Relaxed structures from a DFT study of interstitial Cu at the Lomer edge dislocation in Si (Fd-3m)

They can include metastable forms and reference structures, such as a clean host or a free molecule. Learned potentials proposed many of the starting structures, and made any amorphous part.

The defect in the dipole's cell (CuSi560, net moment 1 μB), relaxed in r2SCAN:
561
Lattice="19.118 -19.3038 -1.9265 19.1181 19.3038 1.9234 0 0 15.3992" pbc="T T T"
Si 19.204 -17.241 -0.002
Si 21.221 -15.859 -0.002
Si 17.395 -15.834 -0.002
Si 15.898 -11.673 -0.003
Si 19.634 -11.732 -0.003
Si 23.476 -11.727 -0.003
Si 12.13 -11.55 -0.002
Si 25.457 -10.363 -0.002
Si 10.199 -10.284 -0.002
Si 14.055 -10.286 -0.002
Si 17.789 -10.312 -0.002
Si 21.559 -10.339 -0.003
Si 8.281 -6.464 -0.001
Si 12.123 -6.463 -0.002
Si 15.834 -6.3 -0.002
Si 19.541 -6.184 -0.004
Si 23.404 -6.161 -0.005
Si 27.364 -6.034 -0.003
Si 31.291 -6.041 0.004
Si 10.202 -5.23 -0.001
Si 6.498 -5.014 -0.001
Si 13.906 -5.014 -0.002
Si 17.587 -4.806 -0.003
Si 21.407 -4.795 -0.004
Si 25.296 -4.736 0.005
Si 33.347 -4.734 -0.001
Si 29.336 -4.584 0.008
Si 9.011 -1.236 -0.002
Si 11.393 -1.236 -0.001
Si 5.417 -0.757 0
Si 14.985 -0.755 -0.002
Si 1.546 -0.701 -0.001
Si 18.856 -0.699 -0.002
Si 35.91 -0.659 -0.003
Si 22.724 -0.646 0.002
Si 26.68 -0.548 -0.007
Si 31.97 -0.537 -0.001
Si 18.855 -18.585 1.923
Si 17.584 -14.478 1.923
Si 21.4 -14.489 1.922
Si 19.537 -13.099 1.922
Si 23.402 -13.129 1.922
Si 15.831 -12.985 1.923
Si 10.2 -9.004 1.924
Si 14.056 -9.002 1.923
Si 17.79 -8.975 1.922
Si 21.559 -8.947 1.921
Si 25.457 -8.927 1.922
Si 29.32 -8.922 1.923
Si 8.269 -7.738 1.924
Si 12.132 -7.739 1.923
Si 15.9 -7.614 1.923
Si 19.636 -7.552 1.922
Si 23.479 -7.561 1.922
Si 27.385 -7.478 1.923
Si 10.202 -3.984 1.924
Si 6.591 -3.713 1.924
Si 13.814 -3.712 1.923
Si 17.398 -3.45 1.922
Si 21.223 -3.426 1.921
Si 25.169 -3.33 1.924
Si 33.471 -3.335 1.923
Si 29.324 -3.108 1.922
Si 8.513 -2.469 1.923
Si 11.89 -2.47 1.924
Si 4.993 -2.09 1.924
Si 15.411 -2.089 1.923
Si 19.208 -2.044 1.922
Si 23.063 -2.012 1.921
Si 35.576 -2.012 1.922
Si 27.069 -1.892 1.922
Si 31.575 -1.888 1.923
Si 7.946 1.902 1.924
Si 12.455 1.903 1.924
Si 3.944 2.029 1.924
Si 16.454 2.033 1.924
Si 20.305 2.071 1.926
Si 24.107 2.107 1.923
Si 34.526 2.108 1.922
Si 27.625 2.485 1.923
Si 31.005 2.485 1.922
Si 10.2 3.117 1.924
Si 6.05 3.35 1.924
Si 14.349 3.352 1.924
Si 18.291 3.452 1.926
Si 22.119 3.47 1.924
Si 25.703 3.73 1.922
Si 32.927 3.73 1.922
Si 29.315 3.998 1.921
Si 8.265 7.489 1.925
Si 12.137 7.489 1.926
Si 16.038 7.583 1.927
Si 19.88 7.577 1.927
Si 23.616 7.635 1.924
Si 27.385 7.755 1.922
Si 10.203 8.93 1.927
Si 14.061 8.943 1.926
Si 17.957 8.969 1.926
Si 21.727 8.996 1.924
Si 25.462 9.019 1.923
Si 23.688 13.003 1.923
Si 16.12 13.144 1.925
Si 19.983 13.118 1.923
Si 18.12 14.506 1.924
Si 21.935 14.496 1.923
Si 19.204 -17.241 3.848
Si 21.221 -15.859 3.847
Si 17.395 -15.834 3.847
Si 15.899 -11.672 3.849
Si 19.634 -11.731 3.848
Si 23.476 -11.726 3.847
Si 12.13 -11.55 3.849
Si 25.456 -10.363 3.847
Si 10.199 -10.284 3.849
Si 14.055 -10.286 3.849
Si 17.789 -10.31 3.848
Si 21.558 -10.338 3.847
Si 8.28 -6.464 3.849
Si 12.122 -6.463 3.848
Si 15.834 -6.301 3.848
Si 19.539 -6.185 3.847
Si 23.404 -6.159 3.847
Si 27.358 -6.03 3.847
Si 31.283 -6.031 3.847
Si 10.201 -5.23 3.849
Si 6.497 -5.014 3.849
Si 13.906 -5.014 3.848
Si 17.587 -4.806 3.847
Si 21.404 -4.797 3.847
Si 25.296 -4.733 3.847
Si 33.343 -4.733 3.847
Si 29.322 -4.568 3.847
Si 9.011 -1.236 3.848
Si 11.393 -1.236 3.849
Si 5.417 -0.757 3.849
Si 14.986 -0.756 3.848
Si 1.546 -0.701 3.849
Si 18.856 -0.7 3.848
Si 22.725 -0.658 3.848
Si 35.909 -0.659 3.846
Si 26.67 -0.54 3.847
Si 31.967 -0.537 3.847
Si 7.552 0.552 3.849
Si 12.85 0.553 3.848
Si 3.61 0.676 3.849
Si 16.792 0.68 3.848
Si 20.661 0.725 3.848
Si 24.534 0.773 3.847
Si 34.102 0.774 3.846
Si 28.125 1.251 3.847
Si 30.508 1.251 3.847
Si 10.2 4.579 3.849
Si 6.176 4.747 3.849
Si 14.223 4.749 3.849
Si 18.112 4.822 3.848
Si 21.93 4.827 3.848
Si 25.611 5.032 3.847
Si 33.021 5.031 3.847
Si 29.316 5.244 3.847
Si 8.239 6.041 3.849
Si 12.163 6.041 3.849
Si 16.113 6.179 3.848
Si 19.978 6.207 3.848
Si 23.683 6.32 3.847
Si 27.395 6.48 3.847
Si 31.237 6.479 3.847
Si 21.729 10.332 3.848
Si 25.463 10.303 3.847
Si 17.96 10.36 3.849
Si 16.042 11.744 3.85
Si 23.62 11.691 3.848
Si 19.884 11.752 3.848
Si 18.298 15.876 3.848
Si 22.124 15.852 3.848
Si 20.315 17.259 3.848
Si 14.065 10.376 3.851
Si 12.141 11.821 3.853
Si 18.855 -18.585 5.773
Si 17.583 -14.478 5.773
Si 21.4 -14.489 5.772
Si 19.536 -13.099 5.772
Si 23.402 -13.129 5.772
Si 15.829 -12.986 5.774
Si 10.2 -9.003 5.774
Si 14.056 -9.001 5.773
Si 17.791 -8.974 5.774
Si 21.559 -8.946 5.773
Si 25.457 -8.928 5.771
Si 29.321 -8.923 5.77
Si 8.268 -7.738 5.774
Si 12.133 -7.738 5.773
Si 15.901 -7.614 5.773
Si 19.636 -7.552 5.773
Si 23.479 -7.561 5.772
Si 27.385 -7.479 5.77
Si 10.202 -3.984 5.773
Si 6.591 -3.713 5.774
Si 13.814 -3.712 5.773
Si 17.398 -3.449 5.773
Si 21.223 -3.426 5.773
Si 25.169 -3.33 5.77
Si 33.471 -3.335 5.772
Si 29.324 -3.108 5.772
Si 8.513 -2.469 5.773
Si 11.89 -2.469 5.774
Si 4.993 -2.09 5.774
Si 15.411 -2.089 5.773
Si 19.208 -2.043 5.773
Si 23.064 -2.012 5.774
Si 35.575 -2.012 5.771
Si 27.069 -1.892 5.772
Si 31.575 -1.888 5.771
Si 7.946 1.902 5.773
Si 12.455 1.903 5.773
Si 3.944 2.029 5.774
Si 16.454 2.032 5.772
Si 20.305 2.071 5.77
Si 24.107 2.107 5.772
Si 34.526 2.108 5.771
Si 27.625 2.485 5.77
Si 31.005 2.485 5.773
Si 10.2 3.117 5.773
Si 6.05 3.349 5.773
Si 14.349 3.351 5.773
Si 18.291 3.452 5.771
Si 22.119 3.47 5.772
Si 25.703 3.73 5.772
Si 32.927 3.73 5.772
Si 29.315 3.999 5.773
Si 8.264 7.489 5.773
Si 12.136 7.489 5.773
Si 16.04 7.581 5.771
Si 19.88 7.577 5.77
Si 23.616 7.635 5.771
Si 27.385 7.755 5.772
Si 10.201 8.931 5.773
Si 14.063 8.94 5.772
Si 17.958 8.968 5.772
Si 21.727 8.996 5.771
Si 25.462 9.019 5.772
Si 23.688 13.003 5.772
Si 16.117 13.145 5.774
Si 19.982 13.118 5.773
Si 18.118 14.506 5.773
Si 21.934 14.496 5.773
Si 19.201 -17.242 7.698
Si 21.219 -15.859 7.697
Si 17.392 -15.835 7.697
Si 15.899 -11.672 7.698
Si 19.634 -11.732 7.697
Si 23.476 -11.727 7.696
Si 12.13 -11.549 7.699
Si 25.457 -10.364 7.696
Si 10.199 -10.284 7.699
Si 14.055 -10.286 7.698
Si 17.789 -10.311 7.698
Si 21.559 -10.339 7.697
Si 8.281 -6.464 7.699
Si 12.123 -6.463 7.698
Si 15.835 -6.3 7.698
Si 19.541 -6.183 7.699
Si 23.404 -6.161 7.698
Si 27.364 -6.034 7.697
Si 31.292 -6.042 7.69
Si 10.202 -5.23 7.698
Si 6.498 -5.014 7.698
Si 13.906 -5.014 7.698
Si 17.587 -4.805 7.698
Si 21.407 -4.795 7.699
Si 25.296 -4.736 7.689
Si 33.347 -4.735 7.695
Si 29.336 -4.584 7.685
Si 9.011 -1.236 7.698
Si 11.393 -1.236 7.698
Si 5.417 -0.758 7.699
Si 14.985 -0.755 7.697
Si 1.546 -0.701 7.699
Si 18.856 -0.699 7.698
Si 35.91 -0.659 7.696
Si 22.724 -0.647 7.694
Si 26.679 -0.548 7.7
Si 31.969 -0.537 7.695
Si 7.552 0.552 7.698
Si 12.849 0.554 7.698
Si 3.61 0.675 7.699
Si 16.791 0.681 7.697
Si 20.655 0.734 7.694
Si 24.54 0.772 7.696
Si 34.102 0.774 7.695
Si 28.126 1.248 7.693
Si 30.508 1.25 7.698
Si 10.199 4.579 7.697
Si 6.175 4.747 7.698
Si 14.221 4.75 7.696
Si 18.105 4.829 7.69
Si 21.922 4.835 7.69
Si 25.606 5.034 7.695
Si 33.018 5.029 7.698
Si 29.313 5.244 7.698
Si 8.238 6.041 7.698
Si 12.161 6.042 7.696
Si 16.107 6.183 7.694
Si 19.972 6.213 7.694
Si 23.679 6.323 7.695
Si 27.393 6.48 7.698
Si 31.235 6.479 7.698
Si 21.729 10.33 7.697
Si 25.463 10.303 7.697
Si 14.066 10.374 7.695
Si 17.961 10.357 7.697
Si 16.043 11.742 7.697
Si 23.619 11.69 7.697
Si 12.142 11.82 7.694
Si 19.885 11.751 7.697
Si 18.298 15.876 7.698
Si 22.124 15.852 7.698
Si 20.315 17.259 7.697
Si 18.853 -18.585 9.623
Si 17.582 -14.478 9.622
Si 21.399 -14.489 9.622
Si 19.536 -13.1 9.622
Si 23.401 -13.129 9.621
Si 15.829 -12.986 9.623
Si 10.201 -9.003 9.623
Si 14.057 -9.001 9.623
Si 17.791 -8.975 9.623
Si 21.561 -8.948 9.622
Si 25.46 -8.93 9.621
Si 29.326 -8.927 9.618
Si 8.269 -7.738 9.624
Si 12.133 -7.738 9.623
Si 15.901 -7.614 9.623
Si 19.637 -7.554 9.622
Si 23.483 -7.564 9.622
Si 27.393 -7.487 9.617
Si 10.202 -3.984 9.623
Si 6.591 -3.714 9.623
Si 13.814 -3.712 9.623
Si 17.399 -3.448 9.623
Si 21.221 -3.431 9.631
Si 25.215 -3.338 9.636
Si 33.482 -3.339 9.621
Si 29.368 -3.133 9.606
Si 8.513 -2.47 9.622
Si 11.891 -2.469 9.623
Si 4.994 -2.09 9.624
Si 15.41 -2.087 9.623
Si 19.209 -2.041 9.624
Si 23.035 -1.987 9.626
Si 35.58 -2.013 9.621
Si 27.149 -1.928 9.596
Si 31.591 -1.892 9.618
Si 7.944 1.902 9.623
Si 12.451 1.904 9.622
Si 3.942 2.029 9.624
Si 16.444 2.035 9.62
Si 20.276 2.101 9.597
Si 24.08 2.12 9.601
Si 34.521 2.107 9.621
Si 27.609 2.487 9.609
Si 30.996 2.481 9.626
Si 10.198 3.118 9.623
Si 6.049 3.35 9.623
Si 14.343 3.353 9.621
Si 18.27 3.468 9.616
Si 22.103 3.483 9.615
Si 25.69 3.733 9.621
Si 32.921 3.727 9.624
Si 29.306 3.996 9.623
Si 8.265 7.489 9.622
Si 12.138 7.488 9.621
Si 16.04 7.581 9.621
Si 19.881 7.575 9.621
Si 23.616 7.633 9.621
Si 27.384 7.756 9.622
Si 10.203 8.929 9.62
Si 14.062 8.942 9.621
Si 17.958 8.967 9.622
Si 21.727 8.995 9.622
Si 25.461 9.019 9.622
Si 23.688 13.003 9.622
Si 16.12 13.143 9.622
Si 19.983 13.117 9.622
Si 18.12 14.506 9.622
Si 21.935 14.496 9.622
Si 19.201 -17.242 11.547
Si 21.219 -15.859 11.547
Si 17.392 -15.835 11.547
Si 15.898 -11.673 11.548
Si 19.634 -11.732 11.547
Si 23.476 -11.727 11.546
Si 12.13 -11.549 11.547
Si 25.458 -10.364 11.546
Si 10.198 -10.284 11.548
Si 14.054 -10.286 11.547
Si 17.789 -10.312 11.547
Si 21.559 -10.339 11.546
Si 8.281 -6.463 11.548
Si 12.124 -6.463 11.548
Si 15.837 -6.3 11.548
Si 19.542 -6.188 11.547
Si 23.414 -6.163 11.546
Si 27.388 -6.054 11.546
Si 31.295 -6.039 11.547
Si 10.202 -5.229 11.548
Si 6.498 -5.014 11.548
Si 13.908 -5.013 11.548
Si 17.59 -4.805 11.547
Si 21.412 -4.803 11.547
Si 25.332 -4.763 11.546
Si 33.351 -4.735 11.547
Si 29.342 -4.577 11.546
Si 9.008 -1.237 11.548
Si 11.389 -1.236 11.548
Si 5.417 -0.757 11.549
Si 14.972 -0.755 11.548
Si 1.545 -0.701 11.549
Si 18.817 -0.706 11.548
Si 35.907 -0.659 11.546
Si 22.557 -0.579 11.548
Si 26.781 -0.623 11.546
Si 31.961 -0.54 11.546
Si 7.551 0.552 11.548
Si 12.841 0.555 11.548
Si 3.609 0.676 11.549
Si 16.77 0.688 11.548
Si 20.542 0.804 11.547
Si 24.442 0.825 11.547
Si 34.097 0.774 11.546
Si 30.491 1.243 11.547
Si 28.094 1.275 11.546
Si 10.199 4.579 11.548
Si 6.175 4.747 11.548
Si 14.221 4.749 11.548
Si 18.106 4.827 11.548
Si 21.924 4.83 11.548
Si 25.606 5.033 11.547
Si 33.018 5.031 11.546
Si 29.312 5.245 11.547
Si 8.238 6.042 11.548
Si 12.16 6.043 11.548
Si 16.108 6.184 11.548
Si 19.974 6.211 11.548
Si 23.679 6.321 11.547
Si 27.392 6.481 11.547
Si 31.234 6.479 11.546
Si 21.73 10.33 11.547
Si 25.463 10.303 11.547
Si 14.067 10.374 11.547
Si 17.962 10.357 11.548
Si 16.045 11.742 11.547
Si 23.619 11.69 11.547
Si 12.143 11.822 11.546
Si 19.885 11.751 11.547
Si 18.302 15.875 11.548
Si 22.126 15.852 11.548
Si 20.317 17.259 11.547
Cu 24.649 -1.677 11.553
Si 18.855 -18.585 13.473
Si 17.583 -14.478 13.472
Si 21.4 -14.489 13.472
Si 19.536 -13.1 13.472
Si 23.402 -13.129 13.472
Si 15.828 -12.987 13.472
Si 10.201 -9.003 13.473
Si 14.057 -9.001 13.472
Si 17.791 -8.975 13.472
Si 21.561 -8.948 13.471
Si 25.46 -8.93 13.472
Si 29.326 -8.927 13.475
Si 8.269 -7.738 13.473
Si 12.133 -7.738 13.473
Si 15.901 -7.614 13.472
Si 19.637 -7.554 13.472
Si 23.483 -7.564 13.471
Si 27.393 -7.487 13.476
Si 10.202 -3.984 13.473
Si 6.59 -3.714 13.473
Si 13.814 -3.712 13.473
Si 17.399 -3.449 13.472
Si 21.22 -3.431 13.463
Si 25.216 -3.339 13.457
Si 33.481 -3.338 13.472
Si 29.368 -3.133 13.487
Si 8.513 -2.47 13.473
Si 11.891 -2.469 13.473
Si 4.994 -2.09 13.474
Si 15.41 -2.087 13.472
Si 19.209 -2.041 13.47
Si 23.033 -1.987 13.47
Si 35.58 -2.013 13.472
Si 27.149 -1.928 13.496
Si 31.591 -1.892 13.475
Si 7.944 1.902 13.473
Si 12.45 1.904 13.474
Si 3.942 2.029 13.473
Si 16.444 2.036 13.476
Si 20.276 2.102 13.498
Si 24.08 2.12 13.493
Si 34.521 2.107 13.47
Si 27.609 2.487 13.484
Si 30.996 2.481 13.468
Si 10.198 3.118 13.474
Si 6.049 3.35 13.473
Si 14.342 3.354 13.475
Si 18.27 3.468 13.481
Si 22.103 3.483 13.48
Si 25.689 3.733 13.473
Si 32.921 3.727 13.469
Si 29.306 3.996 13.47
Si 8.265 7.488 13.473
Si 12.137 7.489 13.473
Si 16.04 7.582 13.475
Si 19.881 7.576 13.474
Si 23.616 7.634 13.473
Si 27.384 7.756 13.472
Si 10.202 8.931 13.473
Si 14.062 8.943 13.474
Si 17.958 8.968 13.474
Si 21.727 8.995 13.472
Si 25.461 9.019 13.472
Si 23.689 13.003 13.472
Si 16.123 13.143 13.473
Si 19.985 13.117 13.473
Si 18.122 14.506 13.473
Si 21.936 14.496 13.472
Si 7.552 0.552 15.398
Si 12.849 0.554 15.398
Si 3.61 0.676 15.399
Si 16.791 0.681 15.398
Si 20.655 0.734 15.4
Si 24.54 0.772 15.398
Si 34.102 0.774 15.397
Si 28.126 1.248 15.4
Si 30.508 1.25 15.396
Si 10.199 4.579 15.399
Si 6.175 4.747 15.398
Si 14.22 4.751 15.4
Si 18.104 4.83 15.406
Si 21.922 4.835 15.405
Si 25.606 5.034 15.398
Si 33.018 5.029 15.394
Si 29.313 5.244 15.395
Si 8.238 6.042 15.399
Si 12.16 6.044 15.4
Si 16.107 6.185 15.402
Si 19.972 6.213 15.402
Si 23.679 6.323 15.399
Si 27.393 6.48 15.396
Si 31.235 6.479 15.395
Si 21.73 10.33 15.398
Si 25.463 10.303 15.397
Si 14.066 10.375 15.399
Si 17.962 10.357 15.399
Si 16.045 11.742 15.399
Si 23.62 11.69 15.397
Si 12.143 11.822 15.4
Si 19.885 11.751 15.398
Si 18.302 15.876 15.398
Si 22.126 15.852 15.397
Si 20.317 17.259 15.397
